Relaxed point defects in HgGeTeO6 (P312)

Each is one defect in a periodic cell, named by the atoms that it adds and removes. Nearby atoms may have rearranged, and its site needn't be the most stable one. Unless it was free, the lattice is the bulk crystal's, which may come from another functional.

Hg in place of one Te atom (Ge8Hg9O48Te7, charge -4), loosely relaxed in r2SCAN+rVV10:
72
Lattice="0 0 -9.8842 -5.072 -8.7849 0 -10.1439 0 0" pbc="T T T"
Hg -7.621 -4.413 -9.841
Hg -15.09 -8.741 -9.744
Hg -10.256 -8.675 -9.749
Hg -12.703 -4.51 -9.748
O -3.819 -5.937 -8.747
O -8.176 -0.287 -8.694
O -10.864 -6.959 -8.594
O -6.087 -7.13 -8.517
O -5.796 -4.343 -8.464
O -3.473 -2.706 -8.483
O -5.991 -1.65 -8.488
O -0.98 -1.654 -8.491
O -3.17 -0.015 -8.47
O -8.53 -5.982 -8.436
O -10.78 -4.367 -8.442
O -8.537 -2.818 -8.445
Ge -5.085 -5.852 -7.463
Hg -12.706 -7.276 -7.39
Te -7.616 -7.304 -7.417
Ge -10.157 -5.853 -7.356
Te -10.131 -2.918 -7.413
Te -5.076 -2.917 -7.424
Ge -2.53 -1.455 -7.417
Ge -7.599 -1.431 -7.43
O -6.726 -5.952 -6.418
O -4.439 -4.368 -6.39
O -9.422 -4.347 -6.367
O -6.668 -2.812 -6.393
O -9.207 -1.646 -6.36
O -1.909 -0.007 -6.362
O -9.142 -7.126 -6.31
O -1.581 -2.693 -6.344
O -4.08 -1.657 -6.347
O -4.4 -6.942 -6.193
O -7.02 -0.294 -6.16
O -11.429 -5.918 -6.079
Hg -10.266 -8.754 -5.083
Hg -15.108 -8.702 -5.079
Hg -12.662 -4.476 -5.065
Hg -7.589 -4.39 -4.985
O -11.058 -7.162 -3.494
O -6.024 -7.142 -3.537
O -13.632 -6.044 -3.519
O -8.56 -6.043 -3.52
O -10.758 -4.417 -3.511
O -5.701 -4.421 -3.544
O -8.545 -2.764 -3.529
O -3.452 -2.779 -3.537
O -6.033 -1.681 -3.534
O -0.948 -1.635 -3.523
O -8.247 -0.039 -3.508
O -3.196 -0.033 -3.527
Te -7.603 -7.351 -2.473
Te -12.673 -7.338 -2.475
Ge -10.131 -5.871 -2.462
Ge -5.07 -5.874 -2.486
Te -10.15 -2.939 -2.464
Te -5.056 -2.941 -2.476
Ge -7.602 -1.494 -2.472
Ge -2.532 -1.481 -2.469
O -4.141 -7.166 -1.453
O -9.181 -7.138 -1.405
O -11.714 -6.045 -1.427
O -6.641 -6.045 -1.426
O -9.502 -4.42 -1.398
O -4.443 -4.421 -1.434
O -6.662 -2.767 -1.417
O -1.612 -2.781 -1.408
O -9.172 -1.674 -1.414
O -4.115 -1.637 -1.421
O -6.95 -0.04 -1.445
O -1.867 -0.033 -1.414

Hg in place of one Te atom (Ge8Hg9O48Te7, charge -2, atomic moments summing to 1.8 μB), loosely relaxed in r2SCAN+rVV10:
72
Lattice="0 0 -9.8842 -5.072 -8.7849 0 -10.1439 0 0" pbc="T T T"
Hg -7.603 -4.39 -9.866
Hg -15.169 -8.768 -9.825
Hg -10.183 -8.766 -9.822
Hg -12.689 -4.439 -9.821
O -10.902 -7.049 -8.58
O -3.659 -5.926 -8.585
O -8.263 -0.209 -8.573
O -6.043 -7.124 -8.487
O -8.528 -5.997 -8.466
O -10.759 -4.374 -8.494
O -5.746 -4.382 -8.468
O -8.544 -2.784 -8.457
O -3.483 -2.713 -8.481
O -6.028 -1.673 -8.487
O -0.975 -1.643 -8.475
O -3.159 -0.011 -8.476
Hg -12.678 -7.322 -7.415
Te -7.608 -7.308 -7.416
Ge -10.138 -5.847 -7.42
Ge -5.078 -5.85 -7.417
Te -10.144 -2.928 -7.415
Te -5.076 -2.93 -7.414
Ge -7.61 -1.474 -7.407
Ge -2.541 -1.458 -7.414
O -6.684 -5.999 -6.366
O -9.472 -4.383 -6.369
O -6.672 -2.792 -6.364
O -1.599 -2.72 -6.356
O -1.923 -0.012 -6.35
O -9.17 -7.114 -6.34
O -11.562 -5.915 -6.257
O -4.453 -4.379 -6.346
O -9.197 -1.673 -6.335
O -4.102 -1.648 -6.35
O -4.308 -7.043 -6.249
O -6.957 -0.209 -6.245
Hg -15.177 -8.756 -5.009
Hg -10.182 -8.763 -5.009
Hg -12.671 -4.442 -5.004
Hg -7.614 -4.4 -4.964
O -11.074 -7.142 -3.521
O -6.014 -7.135 -3.533
O -8.567 -6.041 -3.529
O -3.496 -6.039 -3.522
O -10.767 -4.411 -3.528
O -5.704 -4.416 -3.534
O -3.46 -2.759 -3.532
O -8.543 -2.75 -3.531
O -6.032 -1.659 -3.532
O -0.953 -1.636 -3.531
O -8.243 -0.025 -3.522
O -3.181 -0.023 -3.528
Te -12.676 -7.33 -2.473
Te -7.602 -7.332 -2.47
Ge -10.139 -5.864 -2.469
Ge -5.071 -5.864 -2.475
Te -10.145 -2.935 -2.472
Te -5.065 -2.938 -2.476
Ge -7.604 -1.475 -2.475
Ge -2.53 -1.473 -2.473
O -9.193 -7.135 -1.413
O -4.135 -7.143 -1.425
O -11.714 -6.038 -1.423
O -6.641 -6.039 -1.414
O -9.504 -4.414 -1.413
O -4.44 -4.412 -1.417
O -1.602 -2.759 -1.413
O -6.665 -2.749 -1.416
O -9.175 -1.658 -1.416
O -4.112 -1.637 -1.419
O -6.965 -0.026 -1.424
O -1.883 -0.025 -1.415

Hg in place of one Te atom (Ge8Hg9O48Te7, charge -3, atomic moments summing to 0.9 μB), relaxed in r2SCAN+rVV10:
72
Lattice="0 0 -9.8842 -5.072 -8.7849 0 -10.1439 0 0" pbc="T T T"
Hg -7.614 -4.43 -9.855
Hg -15.146 -8.775 -9.772
Hg -10.257 -8.689 -9.778
Hg -12.677 -4.437 -9.811
O -8.188 -0.275 -8.78
O -3.718 -5.888 -8.627
O -6.098 -7.086 -8.521
O -10.914 -7.023 -8.476
O -5.78 -4.351 -8.477
O -8.573 -2.833 -8.477
O -3.484 -2.718 -8.462
O -6.003 -1.672 -8.531
O -1.012 -1.675 -8.503
O -3.189 -0.003 -8.471
O -8.581 -5.981 -8.414
O -10.827 -4.395 -8.394
Ge -7.629 -1.43 -7.519
Hg -12.751 -7.259 -7.415
Te -7.631 -7.297 -7.415
Ge -5.114 -5.823 -7.445
Te -10.153 -2.917 -7.411
Te -5.092 -2.907 -7.416
Ge -2.547 -1.447 -7.414
Ge -10.174 -5.843 -7.283
O -6.973 -8.783 -6.376
O -6.707 -5.973 -6.382
O -4.487 -4.361 -6.351
O -6.701 -2.757 -6.409
O -9.214 -1.601 -6.417
O -9.134 -7.115 -6.272
O -4.378 -7.027 -6.278
O -9.442 -4.325 -6.332
O -1.588 -2.666 -6.327
O -4.11 -1.631 -6.345
O -7.008 -0.205 -6.306
O -11.461 -5.939 -6.028
Hg -10.28 -8.738 -5.064
Hg -15.156 -8.755 -5.019
Hg -12.653 -4.44 -5.045
Hg -7.577 -4.38 -4.975
O -6.015 -1.682 -3.556
O -11.038 -7.174 -3.482
O -6.002 -7.152 -3.533
O -13.619 -6.06 -3.527
O -8.546 -6.046 -3.501
O -10.747 -4.43 -3.497
O -5.682 -4.433 -3.544
O -8.532 -2.768 -3.547
O -3.436 -2.784 -3.543
O -11.083 -1.65 -3.525
O -8.223 -0.039 -3.534
O -3.172 -0.035 -3.521
Te -7.587 -7.353 -2.464
Te -12.661 -7.346 -2.473
Ge -5.049 -5.882 -2.481
Te -10.128 -2.95 -2.467
Te -5.045 -2.948 -2.487
Ge -7.586 -1.497 -2.49
Ge -2.519 -1.484 -2.472
Ge -10.118 -5.88 -2.448
O -6.93 -0.051 -1.457
O -14.263 -7.162 -1.434
O -9.166 -7.146 -1.385
O -11.7 -6.062 -1.405
O -6.62 -6.051 -1.42
O -9.493 -4.425 -1.386
O -4.421 -4.426 -1.433
O -11.734 -2.774 -1.41
O -6.652 -2.776 -1.44
O -9.154 -1.677 -1.434
O -4.099 -1.65 -1.428
O -1.852 -0.039 -1.407

Hg in place of one Te atom (Ge8Hg9O48Te7, charge -1, atomic moments summing to 0.9 μB), loosely relaxed in r2SCAN+rVV10:
72
Lattice="0 0 -9.8842 -5.072 -8.7849 0 -10.1439 0 0" pbc="T T T"
Hg -12.666 -4.391 -9.866
Hg -7.607 -4.423 -9.876
Hg -10.144 -0.006 -9.852
Hg -10.18 -8.755 -9.846
O -8.275 -0.199 -8.658
O -6.072 -7.084 -8.505
O -8.601 -6.023 -8.451
O -3.592 -5.893 -8.498
O -5.738 -4.379 -8.483
O -8.561 -2.802 -8.479
O -3.482 -2.731 -8.462
O -6.027 -1.669 -8.523
O -0.995 -1.663 -8.493
O -3.184 -0.012 -8.474
O -10.984 -7.096 -8.45
O -10.802 -4.4 -8.438
Ge -7.629 -1.462 -7.488
Hg -12.73 -7.29 -7.416
Te -7.629 -7.313 -7.415
Ge -5.116 -5.828 -7.421
Te -10.154 -2.921 -7.414
Te -5.086 -2.912 -7.414
Ge -2.543 -1.457 -7.414
Ge -10.158 -5.838 -7.336
O -6.68 -6.011 -6.353
O -6.687 -2.718 -6.376
O -9.197 -1.622 -6.388
O -6.961 -0.116 -6.373
O -1.905 -0.006 -6.37
O -9.171 -7.117 -6.301
O -4.304 -7.121 -6.345
O -9.465 -4.36 -6.345
O -4.5 -4.378 -6.332
O -1.592 -2.695 -6.337
O -4.113 -1.63 -6.35
O -11.577 -5.909 -6.171
Hg -10.191 -8.772 -4.986
Hg -12.676 -4.389 -4.976
Hg -7.584 -4.384 -4.954
Hg -10.136 -0.013 -4.963
O -11.056 -7.153 -3.513
O -5.997 -7.146 -3.534
O -13.628 -6.054 -3.533
O -8.554 -6.044 -3.516
O -10.754 -4.424 -3.514
O -5.685 -4.423 -3.531
O -8.529 -2.755 -3.545
O -3.449 -2.763 -3.535
O -11.09 -1.656 -3.532
O -6.015 -1.662 -3.546
O -8.222 -0.029 -3.538
O -3.16 -0.03 -3.528
Te -12.664 -7.337 -2.473
Te -7.592 -7.34 -2.471
Ge -10.126 -5.873 -2.46
Ge -5.051 -5.874 -2.475
Te -10.123 -2.946 -2.472
Te -5.053 -2.941 -2.475
Ge -7.589 -1.482 -2.484
Ge -2.519 -1.478 -2.474
O -14.26 -7.144 -1.416
O -9.181 -7.146 -1.398
O -11.7 -6.053 -1.406
O -6.624 -6.048 -1.419
O -9.495 -4.422 -1.398
O -4.419 -4.42 -1.417
O -11.724 -2.753 -1.413
O -6.654 -2.758 -1.428
O -9.158 -1.663 -1.429
O -4.093 -1.65 -1.42
O -6.947 -0.036 -1.432
O -1.871 -0.03 -1.411

Hg in place of one Ge atom (Ge7Hg9O48Te8, charge -2), loosely relaxed in r2SCAN+rVV10:
72
Lattice="0 0 -9.8842 -5.072 -8.7849 0 -10.1439 0 0" pbc="T T T"
Hg -15.204 -8.771 -9.841
Hg -7.603 -4.41 -9.832
Hg -2.561 -4.4 -9.83
O -6.295 -7.292 -8.673
O -13.373 -6.219 -8.683
O -5.686 -4.086 -8.704
O -8.602 -6.017 -8.453
O -10.762 -4.402 -8.485
O -8.57 -2.725 -8.484
O -3.441 -2.72 -8.467
O -0.966 -1.658 -8.475
O -6.041 -1.53 -8.451
O -10.989 -7.198 -8.439
O -8.265 -0.053 -8.437
O -3.273 -0.07 -8.442
Te -12.61 -7.364 -7.405
Te -7.681 -7.369 -7.408
Ge -10.146 -5.86 -7.413
Hg -5.077 -5.863 -7.441
Te -10.148 -2.932 -7.413
Te -5.076 -2.852 -7.428
Ge -7.614 -1.469 -7.41
Ge -2.54 -1.47 -7.412
O -9.298 -7.187 -6.371
O -11.688 -6.005 -6.372
O -6.708 -2.739 -6.384
O -4.118 -1.543 -6.383
O -6.884 -0.073 -6.371
O -1.907 -0.06 -6.362
O -9.527 -4.403 -6.348
O -1.589 -2.738 -6.347
O -9.182 -1.671 -6.337
O -6.905 -6.21 -6.154
O -4.454 -4.105 -6.177
O -13.988 -7.256 -6.133
Hg -5.076 -8.759 -5.005
Hg -7.583 -4.4 -4.995
Hg -2.562 -4.416 -4.994
Hg -5.067 -0.007 -4.945
O -11.081 -7.13 -3.531
O -5.999 -7.14 -3.516
O -8.577 -6.035 -3.524
O -3.489 -6.021 -3.515
O -10.784 -4.405 -3.531
O -5.713 -4.408 -3.521
O -8.542 -2.747 -3.532
O -3.47 -2.726 -3.53
O -6.033 -1.645 -3.537
O -0.953 -1.631 -3.534
O -8.233 -0.02 -3.523
O -3.166 -0.009 -3.532
Te -12.677 -7.321 -2.47
Te -7.602 -7.319 -2.471
Ge -10.141 -5.857 -2.473
Ge -5.068 -5.856 -2.472
Te -10.143 -2.928 -2.475
Te -5.068 -2.93 -2.474
Ge -7.605 -1.465 -2.474
Ge -2.533 -1.462 -2.475
O -9.197 -7.126 -1.41
O -4.137 -7.141 -1.426
O -11.704 -6.037 -1.417
O -6.645 -6.019 -1.427
O -9.5 -4.404 -1.415
O -4.418 -4.408 -1.431
O -6.668 -2.729 -1.423
O -1.598 -2.745 -1.417
O -9.184 -1.636 -1.415
O -4.107 -1.642 -1.417
O -6.974 -0.015 -1.41
O -1.906 -0.021 -1.418
Hg -10.141 -8.784 -0.002

Hg in place of one Ge atom (Ge7Hg9O48Te8, charge -1, atomic moments summing to 0.9 μB), loosely relaxed in r2SCAN+rVV10:
72
Lattice="0 0 -9.8842 -5.072 -8.7849 0 -10.1439 0 0" pbc="T T T"
Hg -7.639 -4.394 -9.863
Hg -2.546 -4.41 -9.86
Hg -10.106 -0.023 -9.879
O -5.7 -4.102 -8.768
O -6.225 -7.314 -8.571
O -13.453 -6.134 -8.532
O -8.616 -6.055 -8.46
O -10.767 -4.399 -8.482
O -8.571 -2.708 -8.496
O -3.436 -2.71 -8.524
O -0.956 -1.638 -8.463
O -6.05 -1.506 -8.487
O -3.254 -0.069 -8.467
O -11.054 -7.162 -8.429
O -8.283 -0.017 -8.403
Te -5.083 -2.853 -7.521
Te -7.727 -7.395 -7.396
Ge -10.164 -5.85 -7.408
Hg -5.146 -5.89 -7.424
Te -10.139 -2.929 -7.414
Ge -7.611 -1.463 -7.416
Ge -2.537 -1.491 -7.419
Te -12.626 -7.364 -7.326
O -9.507 -4.406 -6.359
O -6.684 -2.767 -6.432
O -1.59 -2.75 -6.356
O -4.122 -1.609 -6.405
O -6.869 -0.089 -6.352
O -9.302 -7.178 -6.342
O -11.683 -6.005 -6.323
O -4.42 -4.196 -6.329
O -9.167 -1.681 -6.33
O -1.95 -0.061 -6.341
O -6.897 -6.146 -6.221
O -14.011 -7.266 -6.074
Hg -2.561 -4.403 -4.966
Hg -7.606 -4.346 -4.956
Hg -10.148 -0.015 -4.974
Hg -5.052 -0.043 -4.926
O -6.034 -1.651 -3.55
O -11.072 -7.133 -3.52
O -5.994 -7.131 -3.524
O -8.563 -6.029 -3.526
O -3.48 -6.018 -3.507
O -10.773 -4.406 -3.53
O -5.698 -4.409 -3.539
O -8.545 -2.733 -3.534
O -3.466 -2.723 -3.545
O -0.954 -1.633 -3.536
O -8.227 -0.017 -3.514
O -3.155 -0.005 -3.53
Te -12.671 -7.32 -2.465
Te -7.59 -7.314 -2.47
Ge -10.135 -5.858 -2.474
Ge -5.061 -5.855 -2.471
Te -10.141 -2.928 -2.475
Te -5.062 -2.928 -2.481
Ge -7.596 -1.461 -2.474
Ge -2.53 -1.459 -2.474
O -9.186 -7.12 -1.408
O -4.126 -7.13 -1.408
O -11.697 -6.038 -1.403
O -6.632 -6.024 -1.414
O -9.501 -4.405 -1.412
O -4.409 -4.404 -1.441
O -6.661 -2.73 -1.435
O -1.592 -2.737 -1.418
O -9.172 -1.647 -1.414
O -4.105 -1.635 -1.429
O -6.975 -0.015 -1.4
O -1.893 -0.015 -1.414
Hg -10.156 -8.745 -0.02

Te in place of one O atom (Ge8Hg8O47Te9, charge +2), loosely relaxed in r2SCAN+rVV10:
72
Lattice="0 0 -9.8842 -5.072 -8.7849 0 -10.1439 0 0" pbc="T T T"
Hg -10.165 -8.72 -9.872
Hg -12.486 -4.41 -9.843
Hg -7.943 -4.154 -9.797
Te -5.584 -5.237 -9.694
O -3.341 -2.741 -8.599
O -6.06 -1.59 -8.588
O -8.225 -8.711 -8.474
O -8.663 -2.548 -8.528
O -13.322 -8.711 -8.408
O -11.087 -7.035 -8.406
O -10.725 -4.359 -8.398
O -0.94 -1.545 -8.436
O -5.977 -6.935 -8.283
O -8.586 -6.006 -8.311
O -3.532 -5.991 -8.094
Te -5.069 -3.018 -7.617
Ge -7.564 -1.441 -7.457
Ge -2.562 -1.438 -7.483
Te -10.151 -2.846 -7.357
Te -12.603 -7.336 -7.286
Te -7.676 -7.306 -7.281
Ge -10.151 -5.802 -7.291
Ge -4.969 -6.041 -6.794
O -6.7 -2.812 -6.53
O -4.156 -1.721 -6.523
O -6.867 -0.068 -6.355
O -9.526 -4.329 -6.284
O -1.611 -2.659 -6.344
O -9.113 -1.627 -6.322
O -1.946 -0.024 -6.325
O -9.241 -7.111 -6.217
O -11.675 -6.044 -6.205
O -4.523 -4.405 -6.207
O -6.677 -6.079 -6.127
O -14.149 -7.327 -6.035
Hg -12.608 -4.288 -4.967
Hg -5.022 -0.076 -4.972
Hg -7.644 -4.242 -4.937
Hg -10.191 -0.227 -4.875
O -6.044 -7.189 -3.661
O -6.091 -1.641 -3.676
O -13.296 -8.763 -3.56
O -13.556 -5.998 -3.589
O -5.689 -4.412 -3.629
O -8.619 -2.685 -3.57
O -11.03 -7.146 -3.474
O -8.54 -6 -3.499
O -10.77 -4.426 -3.507
O -3.487 -2.749 -3.547
O -1.05 -1.7 -3.544
O -3.197 -0.047 -3.541
Ge -5.039 -5.923 -2.762
Te -5.128 -2.874 -2.587
Te -7.619 -7.361 -2.531
Te -12.646 -7.318 -2.478
Ge -10.121 -5.862 -2.451
Te -10.181 -2.927 -2.478
Ge -7.638 -1.427 -2.53
Ge -2.579 -1.479 -2.436
O -6.514 -6.074 -1.552
O -4.156 -7.116 -1.511
O -4.531 -4.382 -1.456
O -6.702 -2.711 -1.549
O -4.177 -1.627 -1.465
O -9.143 -7.1 -1.375
O -11.724 -6.022 -1.377
O -9.577 -4.386 -1.381
O -1.613 -2.714 -1.392
O -9.196 -1.638 -1.447
O -6.998 -0.018 -1.411
O -1.874 -0.007 -1.441
Hg -10.065 -0.071 -0.006

Te in place of one O atom (Ge8Hg8O47Te9, charge +4), loosely relaxed in r2SCAN+rVV10:
72
Lattice="0 0 -9.8842 -5.072 -8.7849 0 -10.1439 0 0" pbc="T T T"
Hg -10.124 -8.739 -9.858
Hg -12.329 -4.256 -9.852
Te -5.122 -5.704 -9.755
O -3.3 -2.749 -8.604
O -6.017 -1.531 -8.558
O -8.13 -8.744 -8.514
O -11.061 -6.99 -8.533
O -10.574 -4.336 -8.478
O -8.491 -2.645 -8.456
O -13.31 -8.708 -8.436
O -8.44 -5.961 -8.389
O -3.612 -5.931 -8.377
O -11.017 -1.601 -8.434
O -5.861 -7.006 -8.248
Te -5.07 -3.009 -7.631
Ge -2.506 -1.484 -7.476
Te -12.562 -7.314 -7.396
Ge -10.1 -5.789 -7.391
Ge -7.5 -1.408 -7.415
Te -7.655 -7.342 -7.32
Te -10.056 -2.863 -7.343
Ge -5.019 -6.021 -6.73
O -4.094 -1.746 -6.524
O -11.894 -8.762 -6.377
O -9.267 -7.131 -6.353
O -11.725 -5.926 -6.405
O -11.678 -2.689 -6.359
O -6.602 -2.686 -6.405
O -9.489 -4.373 -6.297
O -9.066 -1.599 -6.32
O -1.92 -0.034 -6.327
O -4.453 -4.45 -6.178
O -14.076 -7.271 -6.142
O -6.705 -6.124 -6.112
Hg -2.508 -4.271 -4.958
Hg -7.652 -4.185 -4.984
Hg -5.006 -0.168 -5.003
Hg -10.187 -0.178 -4.922
O -10.841 -4.423 -3.583
O -5.764 -4.317 -3.607
O -1.064 -1.648 -3.567
O -11.125 -7.173 -3.507
O -6.088 -7.156 -3.549
O -3.543 -6.099 -3.507
O -8.59 -5.99 -3.511
O -8.618 -2.681 -3.544
O -3.558 -2.704 -3.54
O -6.14 -1.574 -3.491
O -3.253 -0.01 -3.531
O -13.495 -8.771 -3.377
Ge -5.167 -5.81 -2.777
Te -7.702 -7.328 -2.485
Ge -10.2 -5.868 -2.521
Te -10.224 -2.932 -2.546
Te -5.141 -2.849 -2.493
Ge -2.608 -1.44 -2.469
Te -12.677 -7.334 -2.439
Ge -7.686 -1.457 -2.412
O -4.458 -4.472 -1.495
O -1.632 -2.675 -1.45
O -7.005 -8.76 -1.428
O -9.254 -7.092 -1.384
O -11.802 -5.996 -1.401
O -6.659 -5.951 -1.417
O -9.67 -4.416 -1.449
O -6.716 -2.786 -1.402
O -9.218 -1.76 -1.379
O -4.159 -1.643 -1.394
O -7.09 -0.005 -1.317
O -4.314 -6.997 -1.162
Hg -7.984 -4.223 -0.031
Hg -10.14 -0.262 -0.025

Te in place of one O atom (Ge8Hg8O47Te9, charge +6), loosely relaxed in r2SCAN+rVV10:
72
Lattice="0 0 -9.8842 -5.072 -8.7849 0 -10.1439 0 0" pbc="T T T"
Hg -12.368 -4.151 -9.854
Hg -10.167 -0.303 -9.873
O -11.063 -7.114 -8.526
O -5.908 -7.033 -8.493
O -8.516 -5.982 -8.472
O -6.047 -1.786 -8.511
O -11.121 -1.738 -8.465
O -8.254 -0.033 -8.456
O -3.134 -0.02 -8.502
O -3.617 -6.023 -8.409
O -10.719 -4.408 -8.425
O -3.5 -2.769 -8.397
O -8.562 -2.745 -8.415
Te -12.58 -7.405 -7.416
Te -7.658 -7.319 -7.427
Ge -10.138 -5.862 -7.41
Ge -7.614 -1.5 -7.402
Ge -2.471 -1.423 -7.396
Te -10.141 -2.946 -7.316
Te -5.01 -2.74 -7.238
Ge -4.995 -6.065 -6.983
O -6.857 -8.734 -6.432
O -9.216 -7.133 -6.368
O -11.736 -6.045 -6.382
O -4.512 -4.408 -6.447
O -6.856 -0.089 -6.401
O -6.665 -6.043 -6.333
O -9.55 -4.443 -6.292
O -6.657 -2.783 -6.324
O -1.598 -2.696 -6.296
O -9.145 -1.663 -6.313
O -4.021 -1.521 -6.259
O -14.126 -7.272 -6.195
Hg -10.171 -8.651 -4.87
Hg -12.563 -4.36 -4.927
Hg -7.779 -4.342 -4.907
Hg -10.149 -0.143 -4.884
O -5.729 -4.259 -3.721
O -6.095 -7.104 -3.571
O -13.627 -6.084 -3.561
O -3.501 -2.708 -3.57
O -1.011 -1.628 -3.552
O -8.277 -8.771 -3.525
O -10.767 -4.409 -3.537
O -8.575 -2.659 -3.53
O -6.108 -1.51 -3.516
O -11.105 -7.105 -3.441
O -8.568 -5.973 -3.447
O -13.464 -8.726 -3.346
Ge -5.124 -5.75 -2.92
Te -5.109 -2.807 -2.56
Te -7.674 -7.327 -2.454
Te -10.175 -2.904 -2.517
Ge -2.566 -1.427 -2.492
Te -12.666 -7.297 -2.386
Ge -10.172 -5.831 -2.421
Ge -7.649 -1.429 -2.413
O -4.426 -4.472 -1.588
O -6.958 -8.746 -1.411
O -11.804 -5.963 -1.35
O -6.598 -5.892 -1.398
O -9.66 -4.374 -1.375
O -6.662 -2.772 -1.44
O -1.61 -2.647 -1.44
O -9.17 -1.73 -1.355
O -4.118 -1.647 -1.411
O -12.119 -8.771 -1.295
O -9.207 -7.072 -1.34
O -4.316 -6.973 -1.187
Te -5.132 -5.661 -0.02
Hg -7.923 -4.183 -0.047
Hg -5.061 -0.022 -0.011

Te in place of one O atom (Ge8Hg8O47Te9, charge +3, atomic moments summing to 0.8 μB), loosely relaxed in r2SCAN+rVV10:
72
Lattice="0 0 -9.8842 -5.072 -8.7849 0 -10.1439 0 0" pbc="T T T"
Hg -10.169 -8.721 -9.871
Hg -12.415 -4.348 -9.867
Hg -7.925 -4.2 -9.863
Te -5.41 -5.49 -9.689
O -3.313 -2.755 -8.574
O -6.029 -1.563 -8.568
O -8.197 -8.725 -8.495
O -11.117 -6.966 -8.491
O -10.658 -4.321 -8.453
O -8.554 -2.59 -8.496
O -13.321 -8.68 -8.432
O -8.52 -5.968 -8.382
O -0.9 -1.547 -8.447
O -5.943 -6.999 -8.254
O -3.648 -5.902 -8.142
Te -5.059 -2.996 -7.584
Ge -2.526 -1.444 -7.477
Ge -10.139 -5.771 -7.362
Te -10.096 -2.833 -7.365
Ge -7.527 -1.4 -7.441
Te -12.613 -7.287 -7.343
Te -7.678 -7.313 -7.314
Ge -4.994 -6.005 -6.708
O -4.114 -1.707 -6.504
O -11.91 -8.773 -6.389
O -6.651 -2.718 -6.449
O -1.556 -2.648 -6.352
O -9.274 -7.102 -6.317
O -11.709 -5.958 -6.308
O -9.498 -4.333 -6.313
O -9.087 -1.586 -6.336
O -1.944 -0.005 -6.324
O -14.125 -7.301 -6.063
O -6.711 -6.066 -6.137
O -4.522 -4.394 -6.122
Hg -2.469 -4.26 -4.959
Hg -5.036 -0.111 -4.975
Hg -7.642 -4.218 -4.946
Hg -10.197 -0.212 -4.885
O -6.086 -7.171 -3.625
O -13.604 -6.045 -3.609
O -5.722 -4.401 -3.573
O -8.606 -2.707 -3.551
O -6.092 -1.651 -3.56
O -11.071 -7.168 -3.507
O -8.571 -6.01 -3.509
O -10.795 -4.427 -3.538
O -3.508 -2.759 -3.511
O -1.051 -1.687 -3.543
O -3.235 -0.054 -3.533
O -8.269 -0.021 -3.532
Ge -5.066 -5.916 -2.765
Te -7.67 -7.362 -2.519
Te -12.679 -7.342 -2.492
Ge -10.169 -5.878 -2.484
Te -10.19 -2.94 -2.5
Te -5.12 -2.901 -2.505
Ge -7.644 -1.457 -2.479
Ge -2.59 -1.476 -2.438
O -4.212 -7.136 -1.5
O -6.589 -6.026 -1.484
O -6.974 -8.781 -1.437
O -9.2 -7.11 -1.383
O -11.77 -6.024 -1.414
O -4.481 -4.458 -1.433
O -9.606 -4.417 -1.409
O -6.71 -2.774 -1.449
O -1.603 -2.695 -1.4
O -9.192 -1.697 -1.419
O -4.16 -1.66 -1.404
O -7.031 -0.023 -1.392
Hg -10.084 -0.143 -0.038

Te in place of one O atom (Ge8Hg8O47Te9, charge +5, atomic moments summing to 0.8 μB), loosely relaxed in r2SCAN+rVV10:
72
Lattice="0 0 -9.8842 -5.072 -8.7849 0 -10.1439 0 0" pbc="T T T"
Hg -10.141 -8.775 -9.869
Hg -10.138 -0.282 -9.881
Te -5.155 -5.686 -9.839
Hg -12.352 -4.225 -9.849
O -8.173 -8.781 -8.516
O -11.061 -7.039 -8.531
O -10.631 -4.362 -8.457
O -3.377 -2.781 -8.514
O -11.07 -1.668 -8.454
O -6.024 -1.625 -8.527
O -13.301 -8.756 -8.438
O -5.883 -7.043 -8.416
O -8.474 -5.97 -8.449
O -3.634 -5.968 -8.37
O -8.517 -2.681 -8.43
Te -12.559 -7.355 -7.396
Te -7.646 -7.33 -7.397
Ge -10.108 -5.817 -7.405
Te -5.037 -2.913 -7.443
Ge -2.497 -1.458 -7.437
Ge -7.543 -1.448 -7.398
Te -10.093 -2.892 -7.331
Ge -4.971 -6.029 -6.868
O -6.923 -8.772 -6.389
O -9.223 -7.12 -6.369
O -11.719 -5.976 -6.393
O -6.631 -2.731 -6.353
O -4.067 -1.657 -6.412
O -6.829 -0.025 -6.374
O -6.661 -6.067 -6.269
O -9.51 -4.399 -6.299
O -1.557 -2.682 -6.325
O -9.099 -1.62 -6.316
O -14.096 -7.28 -6.167
O -4.436 -4.439 -6.242
Hg -12.605 -4.306 -4.938
Hg -7.726 -4.278 -4.942
Hg -10.178 -0.162 -4.905
Hg -5.038 -0.019 -4.942
O -5.763 -4.284 -3.666
O -6.102 -7.127 -3.56
O -10.806 -4.418 -3.565
O -3.539 -2.706 -3.553
O -1.045 -1.64 -3.555
O -11.119 -7.145 -3.477
O -3.52 -6.096 -3.532
O -8.578 -5.985 -3.477
O -8.604 -2.67 -3.535
O -6.134 -1.536 -3.498
O -3.233 -0.003 -3.528
O -13.499 -8.749 -3.352
Ge -5.153 -5.773 -2.859
Te -7.694 -7.335 -2.466
Ge -10.189 -5.854 -2.477
Te -10.206 -2.92 -2.529
Te -5.135 -2.825 -2.526
Ge -2.593 -1.44 -2.474
Te -12.675 -7.318 -2.415
Ge -7.677 -1.443 -2.409
O -4.453 -4.476 -1.552
O -6.985 -8.757 -1.418
O -9.239 -7.089 -1.364
O -11.808 -5.978 -1.38
O -6.627 -5.924 -1.398
O -9.668 -4.401 -1.417
O -6.697 -2.778 -1.418
O -1.627 -2.671 -1.443
O -9.2 -1.752 -1.36
O -4.146 -1.647 -1.399
O -12.15 -8.779 -1.302
O -4.326 -6.983 -1.149
Hg -7.965 -4.19 -0.034
